Relaxed structures: Fm-3m Au(100) on Pbca ZnAs(001)

10 cells of Au(100) on 2 of ZnAs(001), with [011] along [100]; the film is strained by −0.7% and −2.6% in the plane and +2.6% along its normal. The learned potential PET-MAD placed the film on the substrate, for up to three pairs of terminations. DFT then relaxed up to 6 Å on each side of the interface, with the rest of the substrate held and the rest of the film rigid, and the same atoms of each slab alone.

The interface (As48Au60Zn48), relaxed in r2SCAN+rVV10:
156
Lattice="5.6609 0 0 0 14.4295 0 0 0 48" pbc="T T F"
As 4.888 0.39 7.331
As 3.6 4 7.329
As 4.888 7.605 7.331
As 3.6 11.214 7.329
Zn 5.591 2.583 7.883
Zn 2.894 6.191 7.879
Zn 5.591 9.798 7.883
Zn 2.894 13.406 7.879
As 2.081 3.061 8.989
As 0.744 6.665 8.991
As 2.081 10.275 8.989
As 0.744 13.88 8.991
Zn 3.305 1.008 9.294
Zn 5.172 4.617 9.292
Zn 3.305 8.223 9.294
Zn 5.172 11.832 9.292
Zn 0.276 0.868 10.968
Zn 2.555 4.474 10.97
Zn 0.276 8.082 10.968
Zn 2.555 11.688 10.97
As 4.864 3.087 11.233
As 3.627 6.692 11.234
As 4.864 10.302 11.233
As 3.627 13.906 11.234
As 2.053 0.534 12.747
As 0.777 4.141 12.747
As 2.053 7.749 12.747
As 0.777 11.356 12.747
Zn 3.051 2.771 12.987
Zn 5.441 6.379 12.987
Zn 3.051 9.986 12.987
Zn 5.441 13.593 12.987
Zn 0.22 2.771 14.743
Zn 2.61 6.379 14.743
Zn 0.22 9.986 14.743
Zn 2.61 13.593 14.743
As 4.884 0.534 14.983
As 3.608 4.141 14.983
As 4.884 7.749 14.983
As 3.608 11.356 14.983
As 2.053 3.074 16.512
As 0.777 6.681 16.512
As 2.053 10.288 16.512
As 0.777 13.896 16.512
Zn 3.051 0.836 16.753
Zn 5.441 4.444 16.753
Zn 3.051 8.051 16.753
Zn 5.441 11.658 16.753
Zn 0.22 0.836 18.509
Zn 2.61 4.444 18.509
Zn 0.22 8.051 18.509
Zn 2.61 11.658 18.509
As 4.884 3.074 18.749
As 3.608 6.681 18.749
As 4.884 10.288 18.749
As 3.608 13.896 18.749
As 2.053 0.534 20.278
As 0.777 4.141 20.278
As 2.053 7.749 20.278
As 0.777 11.356 20.278
Zn 3.051 2.771 20.518
Zn 5.441 6.379 20.518
Zn 3.051 9.986 20.518
Zn 5.441 13.593 20.518
Zn 0.22 2.771 22.274
Zn 2.61 6.379 22.274
Zn 0.22 9.986 22.274
Zn 2.61 13.593 22.274
As 4.884 0.534 22.514
As 3.608 4.141 22.514
As 4.884 7.749 22.514
As 3.608 11.356 22.514
As 0.77 6.653 24.024
As 2.063 10.25 24.016
As 2.067 3.094 24.067
As 0.768 13.907 24.05
Zn 3.024 0.847 24.277
Zn 5.449 4.425 24.305
Zn 3.036 8.007 24.325
Zn 5.475 11.655 24.288
Zn 0.016 8.061 25.891
Zn 2.768 11.652 25.917
Zn 0.072 0.858 26.019
Zn 2.708 4.471 26.044
As 4.896 10.319 26.338
As 3.571 13.919 26.303
As 4.932 3.154 26.396
As 3.581 6.713 26.446
As 1.88 8.091 27.486
As 0.926 11.572 27.529
As 1.907 0.625 27.652
As 0.924 4.31 27.802
Zn 3.027 2.74 27.987
Zn 5.317 13.527 28.084
Zn 5.473 6.663 28.249
Zn 3.138 10.087 28.2
Au 1.462 8.392 30.024
Au 4.317 8.529 30.019
Au 1.509 11.294 29.99
Au 4.332 11.495 30.024
Au 1.316 14.325 30.027
Au 1.333 2.844 30.057
Au 4.129 14.398 30.135
Au 4.209 2.833 30.215
Au 1.305 5.64 30.244
Au 4.101 5.675 30.206
Au 0.041 10.001 32.133
Au 2.857 9.994 32.145
Au 2.786 12.855 32.149
Au 5.656 12.877 32.143
Au 2.733 1.332 32.199
Au 5.614 1.333 32.211
Au 2.76 4.225 32.289
Au 5.599 4.217 32.309
Au 2.775 7.147 32.261
Au 5.607 7.155 32.257
Au 1.366 2.758 34.327
Au 4.189 2.75 34.318
Au 1.361 5.682 34.335
Au 4.193 5.688 34.329
Au 1.382 8.592 34.309
Au 4.213 8.599 34.293
Au 1.397 11.446 34.278
Au 4.233 11.453 34.258
Au 1.363 14.303 34.295
Au 4.191 14.306 34.269
Au 2.786 1.341 36.391
Au 5.617 1.341 36.391
Au 2.786 4.227 36.391
Au 5.617 4.227 36.391
Au 2.786 7.113 36.391
Au 5.617 7.113 36.391
Au 2.786 9.999 36.391
Au 5.617 9.999 36.391
Au 2.786 12.885 36.391
Au 5.617 12.885 36.391
Au 1.367 2.774 38.516
Au 4.198 2.774 38.516
Au 1.367 5.66 38.516
Au 4.198 5.66 38.516
Au 1.367 8.546 38.516
Au 4.198 8.546 38.516
Au 1.367 11.432 38.516
Au 4.198 11.432 38.516
Au 1.367 14.318 38.516
Au 4.198 14.318 38.516
Au 2.785 1.333 40.624
Au 5.615 1.333 40.624
Au 2.785 4.218 40.624
Au 5.615 4.218 40.624
Au 2.785 7.104 40.624
Au 5.615 7.104 40.624
Au 2.785 9.99 40.624
Au 5.615 9.99 40.624
Au 2.785 12.876 40.624
Au 5.615 12.876 40.624

The strained slab of Fm-3m Au(100) alone (Au60), relaxed in r2SCAN+rVV10:
60
Lattice="5.6609 0 0 0 14.4295 0 0 0 24" pbc="T T F"
Au 1.371 2.775 6.831
Au 4.202 2.776 6.831
Au 1.37 5.661 6.831
Au 4.2 5.662 6.831
Au 1.37 8.546 6.831
Au 4.2 8.548 6.831
Au 1.371 11.432 6.831
Au 4.202 11.434 6.831
Au 1.372 14.318 6.831
Au 4.202 14.32 6.831
Au 2.786 1.333 8.896
Au 5.616 1.333 8.896
Au 2.785 4.218 8.896
Au 5.615 4.219 8.896
Au 2.784 7.104 8.897
Au 5.615 7.105 8.897
Au 2.785 9.991 8.897
Au 5.615 9.991 8.897
Au 2.785 12.877 8.896
Au 5.616 12.877 8.896
Au 1.37 2.776 10.974
Au 4.2 2.777 10.974
Au 1.368 5.662 10.974
Au 4.199 5.663 10.974
Au 1.369 8.548 10.974
Au 4.199 8.549 10.974
Au 1.369 11.434 10.974
Au 4.199 11.435 10.974
Au 1.369 14.32 10.974
Au 4.199 14.321 10.974
Au 2.784 1.333 13.055
Au 5.614 1.333 13.055
Au 2.784 4.219 13.055
Au 5.614 4.219 13.055
Au 2.784 7.105 13.055
Au 5.614 7.105 13.055
Au 2.784 9.991 13.055
Au 5.614 9.991 13.055
Au 2.784 12.877 13.055
Au 5.614 12.877 13.055
Au 1.365 2.766 15.179
Au 4.195 2.766 15.179
Au 1.365 5.652 15.179
Au 4.195 5.652 15.179
Au 1.365 8.538 15.179
Au 4.195 8.538 15.179
Au 1.365 11.424 15.179
Au 4.195 11.424 15.179
Au 1.365 14.31 15.179
Au 4.195 14.31 15.179
Au 2.782 1.325 17.287
Au 5.612 1.325 17.287
Au 2.782 4.211 17.287
Au 5.612 4.211 17.287
Au 2.782 7.096 17.287
Au 5.612 7.096 17.287
Au 2.782 9.982 17.287
Au 5.612 9.982 17.287
Au 2.782 12.868 17.287
Au 5.612 12.868 17.287
